Relaxed point defects in Zn2GeSiP4 (I-4)

Each is one defect in a periodic cell, named by the atoms that it adds and removes. Nearby atoms may have rearranged, and its site needn't be the most stable one. Unless it was free, the lattice is the bulk crystal's, which may come from another functional.

Cr in place of one Si atom (CrGe6P24Si5Zn12, charge +2, atomic moments summing to 1.8 μB), relaxed in r2SCAN:
48
Lattice="2.7064 -8.1193 -5.2975 2.7064 8.1193 -5.2975 8.1193 -2.7064 5.2975" pbc="T T T"
Zn 5.373 -2.72 -7.936
Si 8.118 0.002 -7.942
Zn 5.404 2.701 -7.921
P 4.021 -4.128 -6.654
P 6.799 -1.321 -6.687
P 4.028 1.292 -6.636
Zn 2.705 -8.113 -5.294
Ge 5.389 -5.426 -5.27
Zn 8.11 -2.712 -5.297
Ge 5.435 -0.038 -5.297
Ge 10.833 0 -5.281
P 6.71 -4.02 -3.954
P 4.128 -1.422 -3.963
P 9.538 -1.411 -3.963
P 6.702 1.369 -3.954
P 4.124 4.044 -3.964
P 4.089 -6.807 -3.932
P 12.136 -4.011 -3.945
Zn 8.122 -5.425 -2.655
Zn 2.733 -0.027 -2.675
Cr 5.397 2.701 -2.67
Si 5.42 -2.722 -2.626
Si 10.826 -2.72 -2.625
Zn 8.162 -0.014 -2.646
P 9.5 -9.416 -1.357
P 6.742 -6.823 -1.361
P 9.492 -4.015 -1.359
P 1.331 -1.381 -1.368
P 6.754 -1.41 -1.366
P 9.511 1.423 -1.367
P 6.741 3.98 -1.382
P 4.079 -4.006 -1.348
P 4.086 1.43 -1.346
Zn 5.434 -5.416 -0.004
Zn 10.817 -5.432 0.001
Ge 2.698 -2.678 -0.009
Ge 8.122 -2.706 0.018
Zn 5.431 -0.019 -0.001
Zn 10.796 -0.008 0.001
Ge 8.131 2.717 0.014
P 4.003 -1.296 1.336
P 6.826 1.317 1.332
P 9.421 -6.725 1.361
P 6.815 -4.093 1.354
P 9.426 -1.319 1.363
Zn 5.409 -2.665 2.631
Si 8.115 -0.007 2.649
Si 8.124 -5.398 2.653

Cr in place of one Si atom (CrGe6P24Si5Zn12, atomic moments summing to 1.9 μB), relaxed in r2SCAN:
48
Lattice="2.7064 -8.1193 -5.2975 2.7064 8.1193 -5.2975 8.1193 -2.7064 5.2975" pbc="T T T"
Si 8.116 -0.007 -7.952
Zn 5.403 -2.726 -7.942
Zn 5.4 2.708 -7.928
P 6.814 -1.326 -6.674
P 4.02 -4.129 -6.643
P 4.025 1.279 -6.642
Ge 5.394 -5.425 -5.275
Zn 2.706 -2.708 -5.291
Zn 8.122 -2.714 -5.291
Ge 5.435 -0.03 -5.313
Zn 2.707 8.118 -5.296
P 6.728 1.348 -3.97
P 4.111 4.05 -3.98
P 4.095 -6.806 -3.924
P 6.708 -4.029 -3.94
P 12.135 -4.026 -3.935
P 4.123 -1.392 -3.948
P 9.539 -1.401 -3.947
Zn 8.125 -5.416 -2.657
Si 5.415 -2.71 -2.654
Zn 2.727 0.006 -2.654
Cr 5.405 2.696 -2.68
Si 10.831 -2.716 -2.642
Zn 8.135 -0.012 -2.649
Zn 8.113 5.422 -2.641
P 6.738 -6.831 -1.362
P 4.091 -3.995 -1.355
P 9.506 -4.007 -1.353
P 1.317 -1.39 -1.375
P 6.734 -1.413 -1.355
P 9.507 1.418 -1.367
P 9.507 -9.414 -1.35
P 4.083 1.418 -1.328
P 6.741 3.986 -1.35
Ge 8.121 -8.117 0.002
Zn 5.42 -5.418 -0.014
Ge 2.696 -2.683 -0.021
Ge 8.122 -2.705 0.003
Zn 5.419 -0.009 0.007
Zn 10.812 -0.002 -0.009
Ge 8.135 2.712 0.006
P 6.831 1.318 1.349
P 9.414 -6.728 1.361
P 6.813 -4.09 1.35
P 4.003 -1.313 1.35
P 9.419 -1.312 1.358
Si 8.115 -5.405 2.637
Si 8.118 -0.004 2.646

Cr in place of one Si atom (CrGe6P24Si5Zn12, charge -2, atomic moments summing to 3.1 μB), relaxed in r2SCAN:
48
Lattice="2.7064 -8.1193 -5.2975 2.7064 8.1193 -5.2975 8.1193 -2.7064 5.2975" pbc="T T T"
Zn 5.414 -0.011 -10.578
Zn 5.489 -2.782 -7.982
Si 8.12 -0.035 -7.941
Zn 5.384 2.703 -7.912
P 6.831 -1.358 -6.662
P 4.065 -4.137 -6.634
P 4.011 1.266 -6.633
Ge 5.423 -5.495 -5.273
Zn 2.728 -2.713 -5.301
Zn 8.171 -2.702 -5.255
Ge 5.465 -0.03 -5.33
Zn 8.099 2.677 -5.343
P 4.132 4.014 -4.059
P 4.122 -1.376 -3.955
P 6.691 1.375 -4.036
P 4.087 -6.815 -3.888
P 6.699 -4.027 -3.948
P 12.165 -4.043 -3.887
P 9.543 -1.359 -3.896
Zn 8.133 -5.416 -2.676
Si 5.403 -2.708 -2.667
Zn 2.7 0.023 -2.651
Zn 8.056 0.051 -2.687
Si 10.791 2.714 -2.666
Si 10.842 -2.713 -2.646
Cr 5.419 2.715 -2.617
Zn 8.134 5.397 -2.601
P 6.756 -6.837 -1.381
P 4.078 -3.974 -1.369
P 9.508 -4.002 -1.356
P 1.284 -1.381 -1.41
P 6.719 -1.407 -1.364
P 9.458 1.433 -1.381
P 9.536 -9.401 -1.348
P 4.044 1.331 -1.296
P 6.8 4.064 -1.272
Ge 8.124 -8.121 0
Ge 2.654 -2.678 -0.03
Ge 8.111 -2.693 -0.006
Zn 5.375 -0.023 0.03
Zn 10.805 0.044 -0.045
Ge 8.13 2.76 0.023
P 6.798 -4.097 1.323
P 9.42 -1.293 1.335
P 6.845 1.31 1.346
P 9.412 -6.72 1.358
P 3.995 -1.356 1.38
Si 8.14 0.015 2.652

Cr in place of one Si atom (CrGe6P24Si5Zn12, charge -4, atomic moments summing to 3.2 μB), loosely relaxed in r2SCAN:
48
Lattice="2.7064 -8.1193 -5.2975 2.7064 8.1193 -5.2975 8.1193 -2.7064 5.2975" pbc="T T T"
Zn 5.48 -2.749 -7.982
Si 8.118 -0.036 -7.942
Zn 5.377 2.697 -7.901
P 4.045 -4.115 -6.657
P 6.858 -1.371 -6.664
P 4.03 1.252 -6.615
Zn 2.708 -8.116 -5.294
Ge 5.387 -5.502 -5.295
Zn 2.721 -2.707 -5.3
Ge 5.507 -0.03 -5.31
Ge 10.823 -0.019 -5.298
Ge 5.325 5.424 -5.302
Zn 8.189 -2.714 -5.245
P 6.681 -4.021 -3.957
P 6.753 1.359 -4.025
P 4.072 4.023 -4.029
P 4.07 -6.831 -3.859
P 12.18 -4.008 -3.882
P 4.119 -1.377 -3.945
P 9.55 -1.387 -3.849
Zn 8.135 -5.414 -2.699
Si 5.386 -2.714 -2.662
Zn 8.072 0.032 -2.687
Si 10.783 2.714 -2.664
Si 10.848 -2.722 -2.628
Zn 2.711 0.034 -2.641
Cr 5.427 2.711 -2.647
Zn 8.126 5.385 -2.578
P 9.56 -9.393 -1.368
P 6.763 -6.83 -1.407
P 4.072 -3.979 -1.352
P 9.51 -4.009 -1.36
P 1.279 -1.373 -1.423
P 6.704 -1.399 -1.377
P 9.465 1.427 -1.394
P 4.049 1.366 -1.304
P 6.786 4.042 -1.271
Zn 5.402 -5.45 -0.052
Zn 10.806 0.045 -0.061
Ge 8.091 -2.699 -0.008
Zn 5.357 -0.005 0.014
Ge 8.158 2.78 0.009
P 6.785 -4.113 1.345
P 9.429 -1.284 1.321
P 6.857 1.312 1.333
P 9.414 -6.711 1.362
P 4.002 -1.354 1.384
Si 8.14 0.016 2.634

Cr in place of one Si atom (CrGe6P24Si5Zn12, charge -3, atomic moments summing to 3.5 μB), relaxed in r2SCAN:
48
Lattice="2.7064 -8.1193 -5.2975 2.7064 8.1193 -5.2975 8.1193 -2.7064 5.2975" pbc="T T T"
Zn 5.419 -0.006 -10.577
Zn 5.478 -2.75 -7.977
Si 8.122 -0.051 -7.94
Zn 5.377 2.701 -7.895
P 6.847 -1.37 -6.657
P 4.051 -4.122 -6.642
P 4.016 1.263 -6.607
Ge 5.395 -5.503 -5.283
Zn 2.726 -2.699 -5.299
Zn 8.189 -2.723 -5.258
Ge 5.502 -0.019 -5.31
Zn 8.108 2.666 -5.344
Ge 5.323 5.423 -5.306
P 6.683 -4.029 -3.953
P 4.127 -1.368 -3.952
P 6.751 1.357 -4.023
P 4.064 4.037 -4.041
P 4.077 -6.824 -3.861
P 12.17 -4.021 -3.877
P 9.563 -1.374 -3.897
Zn 8.133 -5.417 -2.69
Si 5.395 -2.713 -2.662
Zn 8.078 0.024 -2.707
Si 10.791 2.713 -2.664
Si 10.853 -2.708 -2.641
Zn 2.712 0.037 -2.641
Cr 5.406 2.708 -2.648
Zn 8.122 5.38 -2.584
P 9.547 -9.4 -1.357
P 6.766 -6.846 -1.394
P 4.073 -3.973 -1.351
P 9.5 -3.995 -1.36
P 1.284 -1.375 -1.419
P 6.721 -1.406 -1.37
P 9.453 1.427 -1.403
P 4.041 1.359 -1.29
P 6.787 4.03 -1.277
Zn 10.795 0.056 -0.054
Ge 8.131 -8.128 -0.005
Ge 8.104 -2.688 0
Zn 5.363 -0.013 0.019
Ge 8.155 2.779 0.008
P 6.798 -4.103 1.324
P 9.422 -1.285 1.334
P 6.853 1.319 1.327
P 9.416 -6.718 1.357
P 3.994 -1.368 1.375
Si 8.135 0.026 2.641

Cr in place of one Si atom (CrGe6P24Si5Zn12, charge -1, atomic moments summing to 2.5 μB), relaxed in r2SCAN:
48
Lattice="2.7064 -8.1193 -5.2975 2.7064 8.1193 -5.2975 8.1193 -2.7064 5.2975" pbc="T T T"
Zn 5.461 -2.734 -7.955
Si 8.121 -0.005 -7.944
Zn 5.392 2.702 -7.914
P 4.042 -4.113 -6.657
P 6.827 -1.318 -6.655
P 4.021 1.269 -6.631
Zn 2.709 -8.115 -5.289
Ge 5.392 -5.467 -5.309
Zn 8.156 -2.716 -5.297
Ge 5.443 -0.024 -5.292
Zn 2.714 2.721 -5.294
Zn 8.091 2.684 -5.292
Ge 5.382 5.417 -5.287
P 6.699 -4.039 -3.974
P 4.113 -1.41 -3.957
P 6.687 1.37 -3.951
P 4.14 4.002 -3.958
P 4.092 -6.804 -3.909
P 12.161 -4.023 -3.908
P 9.541 -1.387 -3.929
Zn 8.119 -5.418 -2.679
Si 5.405 -2.729 -2.669
Zn 2.645 -0.063 -2.667
Zn 8.099 0.007 -2.666
Si 10.797 2.695 -2.654
Si 10.837 -2.715 -2.642
Cr 5.433 2.707 -2.534
P 9.547 -9.37 -1.351
P 6.739 -6.819 -1.359
P 4.082 -3.992 -1.351
P 9.501 -4.01 -1.364
P 1.277 -1.43 -1.361
P 6.723 -1.425 -1.372
P 3.983 1.323 -1.383
P 9.491 1.399 -1.36
P 6.859 4.096 -1.349
Ge 8.12 -8.114 0.001
Zn 10.822 -5.428 -0.008
Ge 8.111 -2.709 -0.011
Zn 5.397 0.01 -0.032
Ge 8.158 2.755 -0.004
P 6.808 -4.094 1.345
P 4.003 -1.299 1.346
P 9.411 -1.315 1.342
P 6.837 1.333 1.315
P 9.41 -6.73 1.365
Zn 5.47 -2.631 2.645
Si 8.134 0.029 2.626

Cr in place of one Si atom (CrGe6P24Si5Zn12, charge +1, atomic moments summing to 1.2 μB), relaxed in r2SCAN:
48
Lattice="2.7064 -8.1193 -5.2975 2.7064 8.1193 -5.2975 8.1193 -2.7064 5.2975" pbc="T T T"
Zn 5.374 -2.717 -7.93
Zn 5.398 2.704 -7.927
P 6.811 -1.324 -6.683
P 4.018 -4.137 -6.648
P 4.021 1.287 -6.632
Zn 2.708 -8.113 -5.294
Ge 5.388 -5.421 -5.273
Zn 8.109 -2.7 -5.293
Ge 5.431 -0.04 -5.313
P 4.13 -1.414 -3.956
P 9.54 -1.405 -3.953
P 6.698 1.366 -3.958
P 4.126 4.045 -3.962
P 4.095 -6.802 -3.924
P 6.715 -4.031 -3.947
P 12.134 -4.014 -3.938
Si 5.407 -8.114 -2.652
Zn 8.117 -5.421 -2.656
Zn 2.737 -0.03 -2.672
Cr 5.398 2.699 -2.677
Si 5.422 -2.722 -2.649
Si 10.823 -2.717 -2.632
Zn 8.159 -0.009 -2.643
P 6.737 -6.831 -1.353
P 4.087 -4.004 -1.351
P 9.502 -4.017 -1.354
P 1.323 -1.385 -1.362
P 6.745 -1.416 -1.368
P 9.514 1.43 -1.364
P 6.733 3.97 -1.378
P 9.504 -9.413 -1.348
P 4.096 1.442 -1.343
Ge 8.123 -8.116 0.004
Zn 5.437 -5.411 -0.009
Zn 10.818 -5.424 0.001
Ge 2.704 -2.681 -0.02
Ge 8.122 -2.711 0.003
Zn 5.435 -0.024 0.001
Zn 10.794 -0.014 0.002
Ge 8.134 2.717 0.012
P 3.997 -1.298 1.342
P 6.829 1.319 1.341
P 9.416 -6.73 1.364
P 6.814 -4.086 1.36
P 9.418 -1.327 1.368
Si 8.128 -5.398 2.64
Zn 5.411 -2.664 2.635
Si 8.114 -0.009 2.644
